Relaxed structures: Im-3m Li(100) on C2/m TaAs2(20-1)

8 cells of Li(100) on 4 of TaAs2(20-1), with [001] along [010]; the film is strained by −1.9% and −2.1% in the plane and +4.0% along its normal. The learned potential PET-MAD placed the film on the substrate, for up to three pairs of terminations. DFT then relaxed up to 6 Å on each side of the interface, with the rest of the substrate held and the rest of the film rigid, and the same atoms of each slab alone.

The interface (As48Li56Ta24), relaxed in r2SCAN+rVV10:
128
Lattice="-6.8122 0 0 0 -13.6029 0 0 0 38.4" pbc="T T F"
As -6.811 -7.466 7.344
As -3.405 -7.466 7.344
As -5.108 -0.664 7.344
As -1.702 -0.664 7.344
As -6.811 -11.226 7.548
As -3.405 -11.226 7.548
As -5.108 -4.424 7.548
As -1.702 -4.424 7.548
Ta -5.112 -9.343 8.23
Ta -1.706 -9.343 8.23
Ta -3.409 -2.541 8.23
Ta -0.003 -2.541 8.23
Ta -3.407 -13.333 9.263
Ta 0 -13.333 9.263
Ta -5.11 -6.531 9.263
Ta -1.703 -6.531 9.263
As -5.111 -11.394 9.866
As -1.705 -11.394 9.866
As -3.408 -4.592 9.866
As -0.002 -4.592 9.866
As -6.811 -8.493 10.127
As -3.405 -8.493 10.127
As -5.108 -1.692 10.127
As -1.702 -1.692 10.127
As -3.406 -13.6 11.989
As 0 -13.6 11.989
As -5.109 -6.798 11.989
As -1.703 -6.798 11.989
As -5.109 -10.709 12.209
As -1.703 -10.709 12.209
As -3.406 -3.907 12.209
As 0 -3.907 12.209
Ta -3.406 -8.758 12.809
Ta 0 -8.758 12.809
Ta -5.109 -1.956 12.809
Ta -1.703 -1.956 12.809
Ta -5.109 -12.76 13.912
Ta -1.703 -12.76 13.912
Ta -3.406 -5.959 13.912
Ta 0 -5.959 13.912
As -3.406 -10.809 14.512
As 0 -10.809 14.512
As -5.109 -4.008 14.512
As -1.703 -4.008 14.512
As -5.109 -7.912 14.739
As -1.703 -7.913 14.739
As -3.406 -1.097 14.754
As 0 -1.097 14.754
As -3.406 -6.278 16.547
As 0 -6.279 16.548
As -5.109 -13.063 16.615
As -1.704 -13.063 16.615
As -5.109 -3.291 16.827
As -1.704 -3.291 16.827
As -3.406 -10.124 16.855
As 0 -10.125 16.855
Ta -5.111 -8.2 17.49
Ta -1.702 -8.2 17.49
Ta -3.406 -1.404 17.525
Ta 0 -1.403 17.522
Ta -5.107 -5.384 18.364
Ta -1.706 -5.384 18.364
Ta -3.406 -12.171 18.5
Ta 0 -12.171 18.501
As -5.11 -10.34 19.349
As -1.703 -10.34 19.349
As -3.406 -7.125 19.424
As 0 -7.12 19.424
As -3.407 -3.708 19.437
As -0.001 -3.698 19.407
As -5.11 -0.412 19.435
As -1.703 -0.411 19.435
Li -5.118 -2.521 20.645
Li -1.696 -2.521 20.645
Li -5.113 -8.29 20.666
Li -1.701 -8.29 20.666
Li -5.106 -12.156 21
Li -1.707 -12.156 21
Li -5.133 -5.226 21.079
Li -1.685 -5.225 21.079
Li -0.001 -10.251 21.441
Li -3.407 -10.244 21.437
Li -3.407 -0.52 21.513
Li -0.001 -0.511 21.521
Li -3.408 -7.038 22.442
Li -0.002 -7.049 22.462
Li -3.408 -3.625 22.655
Li -0.003 -3.614 22.687
Li -5.11 -12.124 23.869
Li -1.708 -12.124 23.869
Li -5.106 -8.955 23.907
Li -1.709 -8.956 23.907
Li -5.106 -1.675 23.961
Li -1.711 -1.675 23.962
Li -5.11 -5.398 24.188
Li -1.707 -5.398 24.188
Li -3.409 -10.435 25.892
Li -0.003 -10.435 25.892
Li -3.409 -7.034 25.892
Li -0.003 -7.034 25.892
Li -3.409 -3.633 25.892
Li -0.003 -3.633 25.892
Li -3.409 -0.233 25.892
Li -0.003 -0.233 25.892
Li -5.113 -12.131 27.644
Li -1.706 -12.131 27.644
Li -5.113 -8.73 27.644
Li -1.706 -8.73 27.644
Li -5.113 -5.329 27.644
Li -1.706 -5.329 27.644
Li -5.113 -1.929 27.644
Li -1.706 -1.929 27.644
Li -3.408 -10.424 29.409
Li -0.002 -10.424 29.409
Li -3.408 -7.023 29.409
Li -0.002 -7.023 29.409
Li -3.408 -3.622 29.409
Li -0.002 -3.622 29.409
Li -3.408 -0.222 29.409
Li -0.002 -0.222 29.409
Li -5.112 -12.122 31.323
Li -1.706 -12.122 31.323
Li -5.112 -8.721 31.323
Li -1.706 -8.721 31.323
Li -5.112 -5.32 31.323
Li -1.706 -5.32 31.323
Li -5.112 -1.919 31.323
Li -1.706 -1.919 31.323

The strained slab of Im-3m Li(100) alone (Li56), relaxed in r2SCAN+rVV10:
56
Lattice="-6.8122 0 0 0 -13.6029 0 0 0 24" pbc="T T F"
Li -5.11 -12.116 6.57
Li -1.704 -12.116 6.57
Li -5.11 -8.716 6.57
Li -1.704 -8.716 6.57
Li -5.11 -5.315 6.57
Li -1.704 -5.315 6.57
Li -5.11 -1.914 6.57
Li -1.704 -1.914 6.57
Li -3.407 -10.418 8.483
Li -0.001 -10.418 8.483
Li -3.407 -7.018 8.483
Li -0.001 -7.018 8.483
Li -3.407 -3.617 8.483
Li -0.001 -3.617 8.483
Li -3.407 -0.216 8.483
Li -0.001 -0.216 8.483
Li -5.11 -12.125 10.249
Li -1.704 -12.125 10.249
Li -5.11 -8.724 10.249
Li -1.704 -8.724 10.249
Li -5.11 -5.323 10.249
Li -1.704 -5.323 10.249
Li -5.11 -1.923 10.249
Li -1.704 -1.923 10.249
Li -3.407 -10.429 12
Li -0.001 -10.429 12
Li -3.407 -7.028 12
Li -0.001 -7.028 12
Li -3.407 -3.627 12
Li -0.001 -3.627 12
Li -3.407 -0.227 12
Li -0.001 -0.227 12
Li -5.111 -12.125 13.752
Li -1.705 -12.125 13.752
Li -5.111 -8.724 13.752
Li -1.705 -8.724 13.752
Li -5.111 -5.324 13.752
Li -1.705 -5.324 13.752
Li -5.111 -1.923 13.752
Li -1.705 -1.923 13.752
Li -3.407 -10.418 15.517
Li -0.001 -10.418 15.517
Li -3.407 -7.017 15.517
Li -0.001 -7.017 15.517
Li -3.407 -3.616 15.517
Li -0.001 -3.616 15.517
Li -3.407 -0.216 15.517
Li -0.001 -0.216 15.517
Li -5.11 -12.116 17.43
Li -1.704 -12.116 17.43
Li -5.11 -8.715 17.43
Li -1.704 -8.715 17.43
Li -5.11 -5.314 17.43
Li -1.704 -5.314 17.43
Li -5.11 -1.914 17.43
Li -1.704 -1.914 17.43
